Relaxed structures: Fm-3m Ag(111) on I41/amd TbPO4(110)

4 cells of Ag(111) on 1 of TbPO4(110), with [1-10] along [1-1-1]; the film is strained by +4.6% and −2.7% in the plane and −0.5% along its normal. The learned potential PET-MAD placed the film on the substrate, for up to three pairs of terminations. DFT then relaxed up to 6 Å on each side of the interface, with the rest of the substrate held and the rest of the film rigid, and the same atoms of each slab alone.

The interface (Ag20O32P8Tb8), relaxed in r2SCAN+rVV10:
68
Lattice="5.7273 0 0 -2.5425 5.132 0 0 0 44.8" pbc="T T F"
O 4.514 1.258 7.22
O -1.316 3.864 7.21
P -1.271 2.564 8.012
Tb 0.318 5.13 8.216
O 3.178 2.287 8.903
O -0.001 2.847 8.915
O 1.241 0.349 9.717
O 1.938 4.786 9.721
Tb 1.592 2.566 10.533
P 5.726 0.001 10.562
O -0.206 1.265 11.41
O 3.392 3.867 11.407
O 2.653 1.263 12.117
O 0.532 3.868 12.118
P 2.864 0 12.973
Tb -1.271 2.566 12.973
O 4.091 0.363 13.825
O -0.906 4.769 13.825
O 0.365 2.203 14.555
O 2.82 2.929 14.555
Tb 0 0 15.406
P 1.592 2.566 15.406
O 1.812 1.305 16.258
O 1.372 3.827 16.258
O 4.676 1.305 16.988
O -1.491 3.827 16.988
Tb 2.864 0 17.84
P -1.271 2.566 17.84
O 3.228 2.203 18.692
O -0.044 2.929 18.692
O 1.228 0.363 19.421
O 1.957 4.769 19.421
P 0 0 20.273
Tb 1.592 2.566 20.273
O -0.22 1.263 21.125
O 3.405 3.868 21.124
O 2.636 1.26 21.873
O 0.551 3.872 21.875
P 2.864 0 22.731
Tb -1.271 2.567 22.707
O 4.098 0.373 23.58
O -0.916 4.761 23.576
O 0.333 2.201 24.302
O 2.848 2.937 24.296
Tb 0 0.001 25.147
P 1.594 2.565 25.15
O 1.793 1.28 25.956
O 1.404 3.844 25.968
Ag 2.163 1.25 28.325
Ag 5.017 1.277 28.325
Ag 0.876 3.834 28.317
Ag 3.757 3.846 28.326
Ag 3.634 0.346 30.631
Ag 0.777 0.365 30.637
Ag -0.488 2.933 30.632
Ag 2.365 2.908 30.629
Ag 0.959 2.017 32.951
Ag 3.823 2.017 32.951
Ag -0.312 4.583 32.951
Ag 2.552 4.583 32.951
Ag -0.442 1.111 35.267
Ag 2.422 1.111 35.267
Ag -1.713 3.677 35.267
Ag 1.151 3.677 35.267
Ag 1.01 0.211 37.603
Ag 3.873 0.211 37.603
Ag -0.262 2.777 37.603
Ag 2.602 2.777 37.603

The strained slab of Fm-3m Ag(111) alone (Ag20), relaxed in r2SCAN+rVV10:
20
Lattice="5.7273 0 0 -2.5425 5.132 0 0 0 22.4" pbc="T T F"
Ag 2.186 1.259 6.546
Ag 5.052 1.262 6.544
Ag 0.915 3.827 6.543
Ag 3.779 3.824 6.546
Ag 0.779 0.357 8.882
Ag 3.644 0.354 8.882
Ag -0.493 2.923 8.883
Ag 2.37 2.925 8.882
Ag 0.97 2.015 11.205
Ag 3.833 2.015 11.205
Ag -0.301 4.581 11.205
Ag 2.562 4.581 11.205
Ag -0.431 1.109 13.521
Ag 2.433 1.109 13.521
Ag -1.702 3.675 13.521
Ag 1.161 3.675 13.521
Ag 1.02 0.208 15.857
Ag 3.884 0.208 15.857
Ag -0.251 2.774 15.857
Ag 2.613 2.774 15.857
